Relaxed structures from a DFT study of these cases:
- interstitial H in Ni (Fm-3m); ferromagnetic
- a neutral Ni vacancy in Ni (Fm-3m); ferromagnetic
- H trapped at a vacancy in Ni (Fm-3m); ferromagnetic
- H migration by the interstitial mechanism in Ni (Fm-3m); ferromagnetic

They can include metastable forms, forms that only their symmetry keeps from distorting, and reference structures, such as a clean host or a free molecule. Many lattices were held, and may come from another functional. Learned potentials proposed many of the starting structures, and made any amorphous part.

A supercell (1 H and 108 Ni atoms, net moment 69.1 μB), relaxed in RPBE:
109
Lattice="0 -10.6597 0 -10.6597 0 0 0 0 -10.6597" pbc="T T T"
H -8.881 -8.883 -8.885
Ni -7.071 -8.883 -8.884
Ni -3.553 -8.884 -8.883
Ni -0.035 -8.883 -8.882
Ni -8.883 -7.072 -8.883
Ni -5.326 -7.103 -8.883
Ni -1.78 -7.103 -8.883
Ni -7.102 -5.326 -8.883
Ni -3.553 -5.329 -8.883
Ni -0.004 -5.327 -8.883
Ni -8.883 -3.553 -8.883
Ni -5.328 -3.553 -8.883
Ni -1.777 -3.554 -8.883
Ni -7.102 -1.78 -8.883
Ni -3.552 -1.779 -8.883
Ni -0.004 -1.781 -8.883
Ni -8.883 -0.034 -8.883
Ni -5.325 -0.005 -8.883
Ni -1.78 -0.005 -8.883
Ni -8.883 -8.883 -7.072
Ni -5.325 -8.884 -7.102
Ni -1.78 -8.883 -7.102
Ni -7.096 -7.098 -7.097
Ni -3.552 -7.106 -7.105
Ni -0.009 -7.097 -7.096
Ni -8.883 -5.326 -7.102
Ni -5.326 -5.327 -7.105
Ni -1.779 -5.327 -7.105
Ni -7.105 -3.553 -7.105
Ni -3.552 -3.553 -7.106
Ni -0.001 -3.553 -7.105
Ni -8.883 -1.78 -7.102
Ni -5.326 -1.78 -7.105
Ni -1.779 -1.78 -7.105
Ni -7.097 -0.009 -7.098
Ni -3.553 -0.002 -7.105
Ni -0.01 -0.01 -7.097
Ni -7.102 -8.884 -5.326
Ni -3.552 -8.883 -5.328
Ni -0.004 -8.883 -5.326
Ni -8.882 -7.103 -5.326
Ni -5.327 -7.106 -5.327
Ni -1.779 -7.106 -5.327
Ni -7.105 -5.327 -5.327
Ni -3.553 -5.329 -5.329
Ni -0.001 -5.328 -5.327
Ni -8.883 -3.553 -5.328
Ni -5.328 -3.554 -5.329
Ni -1.778 -3.554 -5.329
Ni -7.105 -1.78 -5.327
Ni -3.552 -1.778 -5.328
Ni -0.001 -1.78 -5.327
Ni -8.883 -0.005 -5.326
Ni -5.327 -0.002 -5.327
Ni -1.779 -0.002 -5.327
Ni -8.883 -8.883 -3.553
Ni -5.328 -8.883 -3.553
Ni -1.778 -8.883 -3.553
Ni -7.105 -7.106 -3.553
Ni -3.553 -7.107 -3.553
Ni -0.001 -7.106 -3.553
Ni -8.883 -5.329 -3.553
Ni -5.328 -5.329 -3.553
Ni -1.778 -5.329 -3.553
Ni -7.106 -3.553 -3.553
Ni -3.553 -3.554 -3.553
Ni 0 -3.553 -3.553
Ni -8.883 -1.778 -3.553
Ni -5.328 -1.778 -3.553
Ni -1.778 -1.778 -3.553
Ni -7.105 -0.002 -3.553
Ni -3.553 -0.001 -3.553
Ni -0.001 -0.002 -3.553
Ni -7.102 -8.883 -1.78
Ni -3.553 -8.883 -1.778
Ni -0.004 -8.883 -1.78
Ni -8.883 -7.103 -1.78
Ni -5.327 -7.106 -1.779
Ni -1.779 -7.106 -1.779
Ni -7.105 -5.327 -1.78
Ni -3.553 -5.329 -1.778
Ni -0.001 -5.327 -1.78
Ni -8.882 -3.553 -1.778
Ni -5.328 -3.554 -1.778
Ni -1.777 -3.554 -1.778
Ni -7.105 -1.78 -1.779
Ni -3.553 -1.778 -1.778
Ni -0.001 -1.78 -1.78
Ni -8.883 -0.005 -1.78
Ni -5.326 -0.002 -1.78
Ni -1.779 -0.002 -1.78
Ni -8.882 -8.884 -0.035
Ni -5.326 -8.883 -0.005
Ni -1.78 -8.884 -0.004
Ni -7.097 -7.097 -0.01
Ni -3.553 -7.106 -0.001
Ni -0.01 -7.097 -0.009
Ni -8.882 -5.326 -0.004
Ni -5.327 -5.327 -0.002
Ni -1.779 -5.327 -0.001
Ni -7.105 -3.553 -0.002
Ni -3.552 -3.553 -0.001
Ni -0.001 -3.554 -0.002
Ni -8.883 -1.78 -0.005
Ni -5.327 -1.78 -0.002
Ni -1.779 -1.78 -0.002
Ni -7.096 -0.01 -0.01
Ni -3.552 -0.002 -0.002
Ni -0.009 -0.01 -0.01

A supercell (1 H and 108 Ni atoms, net moment 69.1 μB), relaxed in RPBE:
109
Lattice="0 -10.6597 0 -10.6597 0 0 0 0 -10.6597" pbc="T T T"
Ni -7.058 -8.934 -8.935
Ni -3.553 -8.885 -8.883
Ni -0.012 -8.889 -8.887
Ni -8.933 -7.056 -8.933
Ni -5.318 -7.102 -8.887
Ni -1.777 -7.106 -8.883
Ni -7.102 -5.317 -8.889
Ni -3.551 -5.327 -8.884
Ni -0.013 -5.317 -8.886
Ni -8.885 -3.553 -8.884
Ni -5.328 -3.551 -8.884
Ni -1.78 -3.551 -8.883
Ni -7.106 -1.776 -8.884
Ni -3.551 -1.78 -8.883
Ni -0.003 -1.779 -8.884
Ni -8.89 -0.01 -8.889
Ni -5.317 -0.014 -8.886
Ni -1.78 -0.003 -8.884
H -7.994 -7.996 -7.995
Ni -8.934 -8.933 -7.056
Ni -5.319 -8.889 -7.101
Ni -1.777 -8.884 -7.105
Ni -7.058 -7.057 -7.055
Ni -3.553 -7.106 -7.105
Ni -0.011 -7.101 -7.1
Ni -8.889 -5.319 -7.1
Ni -5.317 -5.317 -7.104
Ni -1.779 -5.327 -7.105
Ni -7.106 -3.553 -7.105
Ni -3.551 -3.551 -7.106
Ni -0.003 -3.551 -7.105
Ni -8.884 -1.776 -7.106
Ni -5.327 -1.779 -7.105
Ni -1.78 -1.78 -7.106
Ni -7.102 -0.01 -7.101
Ni -3.551 -0.003 -7.105
Ni -0.014 -0.013 -7.103
Ni -7.102 -8.889 -5.318
Ni -3.552 -8.884 -5.327
Ni -0.014 -8.886 -5.317
Ni -8.889 -7.101 -5.318
Ni -5.318 -7.104 -5.317
Ni -1.78 -7.106 -5.327
Ni -7.104 -5.316 -5.316
Ni -3.55 -5.327 -5.326
Ni -0.003 -5.328 -5.327
Ni -8.885 -3.551 -5.327
Ni -5.327 -3.55 -5.326
Ni -1.778 -3.553 -5.328
Ni -7.106 -1.779 -5.327
Ni -3.553 -1.778 -5.328
Ni -0.004 -1.78 -5.326
Ni -8.887 -0.013 -5.316
Ni -5.327 -0.003 -5.327
Ni -1.78 -0.004 -5.326
Ni -8.884 -8.884 -3.553
Ni -5.328 -8.884 -3.551
Ni -1.78 -8.884 -3.55
Ni -7.106 -7.106 -3.553
Ni -3.551 -7.106 -3.55
Ni -0.003 -7.106 -3.551
Ni -8.885 -5.327 -3.55
Ni -1.778 -5.329 -3.552
Ni -7.106 -3.55 -3.55
Ni -3.552 -3.552 -3.552
Ni -0.002 -3.553 -3.552
Ni -8.884 -1.78 -3.55
Ni -5.329 -1.778 -3.552
Ni -1.779 -1.778 -3.552
Ni -7.106 -0.003 -3.55
Ni -3.553 -0.002 -3.552
Ni -5.327 -5.327 -3.55
Ni -0.004 -0.003 -3.55
Ni -7.106 -8.884 -1.777
Ni -3.551 -8.884 -1.779
Ni -0.003 -8.884 -1.779
Ni -8.885 -7.106 -1.777
Ni -5.328 -7.106 -1.779
Ni -1.78 -7.106 -1.779
Ni -7.106 -5.327 -1.779
Ni -3.553 -5.329 -1.777
Ni -0.004 -5.327 -1.78
Ni -8.884 -3.551 -1.779
Ni -5.329 -3.553 -1.777
Ni -1.779 -3.552 -1.778
Ni -7.106 -1.78 -1.779
Ni -3.553 -1.778 -1.778
Ni -0.002 -1.778 -1.777
Ni -8.885 -0.003 -1.779
Ni -5.327 -0.003 -1.78
Ni -1.778 -0.002 -1.777
Ni -8.889 -8.889 -0.012
Ni -5.317 -8.886 -0.013
Ni -1.779 -8.884 -0.002
Ni -7.103 -7.101 -0.013
Ni -3.551 -7.106 -0.003
Ni -0.014 -7.103 -0.013
Ni -8.887 -5.317 -0.013
Ni -5.327 -5.328 -0.002
Ni -1.78 -5.327 -0.003
Ni -7.106 -3.551 -0.003
Ni -3.553 -3.553 -0.002
Ni -0.004 -3.55 -0.003
Ni -8.885 -1.779 -0.003
Ni -5.327 -1.78 -0.003
Ni -1.778 -1.778 -0.002
Ni -7.104 -0.013 -0.013
Ni -3.55 -0.003 -0.003
Ni -0.004 -0.003 -0.003

A supercell (1 H and 107 Ni atoms, net moment 68.7 μB), relaxed in RPBE:
108
Lattice="0 -10.6597 0 -10.6597 0 0 0 0 -10.6597" pbc="T T T"
Ni -5.329 -8.885 -10.658
Ni -7.106 -7.106 -10.658
Ni -3.553 -7.107 -10.658
Ni 0 -7.115 -10.654
Ni -8.884 -5.33 -10.658
Ni -1.775 -5.33 -10.657
Ni -7.106 -3.554 -10.658
Ni -3.553 -3.554 -10.658
Ni 0 -3.545 -10.655
Ni -5.33 -1.776 -10.658
Ni -7.116 0 -10.655
Ni -3.544 -0.001 -10.654
Ni -8.891 -8.89 -10.649
Ni -1.768 -8.89 -10.648
Ni -8.89 -1.771 -10.649
Ni -1.77 -1.771 -10.647
Ni -7.11 -8.886 -8.884
Ni -3.549 -8.886 -8.884
Ni 0.001 -8.905 -8.905
Ni -8.886 -7.11 -8.884
Ni -5.33 -7.108 -8.881
Ni -1.774 -7.111 -8.884
Ni -7.107 -5.33 -8.881
Ni -3.552 -5.33 -8.881
Ni 0 -5.33 -8.883
Ni -5.33 -3.553 -8.881
Ni -1.774 -3.55 -8.883
Ni -8.886 -3.55 -8.884
Ni -7.11 -1.774 -8.884
Ni -3.55 -1.774 -8.883
Ni 0 -1.756 -8.906
Ni -8.904 0 -8.907
Ni -5.33 0 -8.883
Ni -1.755 0 -8.906
Ni -8.887 -8.888 -7.114
Ni -5.33 -8.883 -7.108
Ni -1.772 -8.888 -7.113
Ni -7.109 -7.109 -7.108
Ni -3.551 -7.109 -7.109
Ni 0 -7.111 -7.11
Ni -8.882 -5.33 -7.108
Ni -5.33 -5.33 -7.106
Ni -1.777 -5.33 -7.108
Ni -7.109 -3.551 -7.108
Ni -3.551 -3.551 -7.109
Ni 0 -3.549 -7.11
Ni -8.887 -1.772 -7.113
Ni -5.33 -1.777 -7.108
Ni -1.772 -1.772 -7.114
Ni -7.111 0 -7.11
Ni -3.549 0 -7.11
Ni 0 0 -7.122
Ni -7.107 -8.883 -5.332
Ni -3.552 -8.883 -5.332
Ni 0 -8.886 -5.329
Ni -8.883 -7.108 -5.332
Ni -5.33 -7.107 -5.33
Ni -1.777 -7.108 -5.332
Ni -7.107 -5.33 -5.33
Ni -3.552 -5.33 -5.33
Ni 0 -5.33 -5.333
Ni -8.883 -3.553 -5.332
Ni -5.33 -3.553 -5.33
Ni -1.777 -3.553 -5.332
Ni -7.107 -1.777 -5.332
Ni -3.552 -1.777 -5.332
Ni 0 -1.775 -5.33
Ni -8.885 0 -5.329
Ni -5.33 0 -5.333
Ni -1.775 0 -5.33
Ni -8.879 -8.879 -3.553
Ni -5.33 -8.883 -3.552
Ni -1.781 -8.879 -3.555
Ni -7.108 -7.108 -3.551
Ni -3.552 -7.108 -3.551
Ni 0 -7.107 -3.554
Ni -8.883 -5.33 -3.552
Ni -5.33 -5.33 -3.552
Ni -1.777 -5.33 -3.552
Ni -7.107 -3.553 -3.551
Ni -3.552 -3.553 -3.551
Ni 0 -3.553 -3.554
Ni -8.878 -1.782 -3.554
Ni -5.33 -1.777 -3.552
Ni -1.782 -1.781 -3.555
Ni -7.107 -0.001 -3.554
Ni -3.553 0 -3.554
Ni 0 -0.001 -3.553
Ni -7.111 -8.886 -1.773
Ni -3.55 -8.886 -1.774
Ni -8.885 -7.11 -1.773
Ni -5.33 -7.109 -1.776
Ni -1.774 -7.111 -1.773
Ni -7.108 -5.33 -1.776
Ni -3.551 -5.33 -1.776
Ni 0 -5.33 -1.775
Ni -8.885 -3.55 -1.773
Ni -5.33 -3.552 -1.776
Ni -1.774 -3.55 -1.772
Ni -7.11 -1.775 -1.773
Ni -3.549 -1.774 -1.773
Ni 0.001 -1.78 -1.751
Ni -5.33 -0.001 -1.775
Ni -1.778 0.001 -1.751
Ni 0.001 -8.88 -1.75
Ni -8.881 -0.001 -1.75
H 0 -10.657 -1.608
Ni -5.33 -5.33 0

A supercell (1 H and 107 Ni atoms, net moment 68.8 μB), relaxed in RPBE:
108
Lattice="0 -10.6597 0 -10.6597 0 0 0 0 -10.6597" pbc="T T T"
Ni -7.107 -10.654 -10.653
Ni -8.898 -8.892 -10.653
Ni -0.001 -7.12 -10.658
Ni -7.106 -3.555 -10.658
Ni -0.006 -3.554 -10.654
Ni -5.329 -1.776 -10.658
Ni -1.769 -1.764 -10.651
Ni -3.54 0 -10.658
Ni -8.899 -1.762 -10.643
Ni -8.897 -10.654 -8.891
Ni -7.108 -8.885 -8.883
Ni -3.546 -8.887 -8.886
Ni -0.001 -8.904 -8.903
Ni -8.886 -7.113 -8.886
Ni -5.328 -7.109 -8.882
Ni -1.773 -7.114 -8.886
Ni -7.107 -5.331 -8.882
Ni -3.551 -5.332 -8.882
Ni 0.001 -5.332 -8.883
Ni -5.329 -3.553 -8.882
Ni -1.776 -3.552 -8.883
Ni -8.884 -3.55 -8.886
Ni -7.109 -1.776 -8.886
Ni -3.548 -1.775 -8.885
Ni -0.006 -1.762 -8.89
Ni -5.328 -0.001 -8.883
Ni -1.757 0 -8.902
Ni -8.886 -8.887 -7.112
Ni -5.328 -8.883 -7.108
Ni -1.773 -8.887 -7.112
Ni -7.108 -7.109 -7.108
Ni -3.55 -7.11 -7.109
Ni 0.001 -7.111 -7.109
Ni -8.882 -5.331 -7.108
Ni -5.329 -5.331 -7.106
Ni -1.777 -5.332 -7.108
Ni -7.108 -3.552 -7.108
Ni -3.551 -3.552 -7.108
Ni 0.001 -3.554 -7.108
Ni -8.885 -1.774 -7.112
Ni -5.329 -1.778 -7.108
Ni -1.773 -1.774 -7.111
Ni -7.106 -0.001 -7.107
Ni -3.55 -0.001 -7.109
Ni 0 0.001 -7.119
Ni -7.107 -8.883 -5.33
Ni -3.551 -8.883 -5.331
Ni 0.001 -8.885 -5.331
Ni -8.882 -7.109 -5.33
Ni -5.329 -7.108 -5.33
Ni -1.777 -7.109 -5.331
Ni -10.658 -5.333 -5.332
Ni -7.107 -5.331 -5.329
Ni -3.552 -5.331 -5.33
Ni -8.883 -3.553 -5.329
Ni -5.329 -3.553 -5.329
Ni -1.777 -3.553 -5.33
Ni -7.107 -1.777 -5.329
Ni -3.551 -1.778 -5.33
Ni 0 -1.776 -5.33
Ni -8.884 0 -5.33
Ni -5.326 -0.002 -5.332
Ni -1.776 -0.001 -5.331
Ni -0.005 -10.655 -3.552
Ni -5.329 -8.883 -3.552
Ni -1.775 -8.884 -3.551
Ni -7.108 -7.11 -3.551
Ni -3.551 -7.109 -3.551
Ni 0.001 -7.109 -3.552
Ni -8.883 -5.33 -3.551
Ni -5.329 -5.33 -3.552
Ni -1.776 -5.331 -3.552
Ni -7.108 -3.551 -3.551
Ni -3.551 -3.552 -3.55
Ni 0 -3.554 -3.553
Ni -8.885 -1.775 -3.552
Ni -5.33 -1.777 -3.551
Ni -7.105 0 -3.553
Ni -3.551 -0.001 -3.552
Ni -8.884 -8.887 -3.549
Ni -1.773 -1.776 -3.549
Ni -1.768 -10.653 -1.764
Ni -8.899 -10.645 -1.761
Ni -7.11 -8.888 -1.774
Ni -3.547 -8.887 -1.773
Ni -0.006 -8.892 -1.762
Ni -8.886 -7.114 -1.773
Ni -5.329 -7.109 -1.777
Ni -1.774 -7.112 -1.773
Ni -7.108 -5.33 -1.776
Ni -3.551 -5.331 -1.777
Ni 0 -5.331 -1.775
Ni -8.884 -3.553 -1.774
Ni -5.33 -3.552 -1.776
Ni -1.773 -3.55 -1.774
Ni -7.107 -1.774 -1.774
Ni -3.546 -1.774 -1.773
Ni -0.015 -1.762 -1.761
Ni -5.329 0 -1.775
H -9.996 -0.666 -0.66
Ni -5.328 -8.884 0
Ni -1.756 -8.904 0.001
Ni -7.106 -7.109 0
Ni -3.549 -7.111 0
Ni -8.884 -5.331 0.001
Ni -5.326 -5.333 0
Ni -1.776 -5.332 0.001
Ni -3.551 -3.554 0
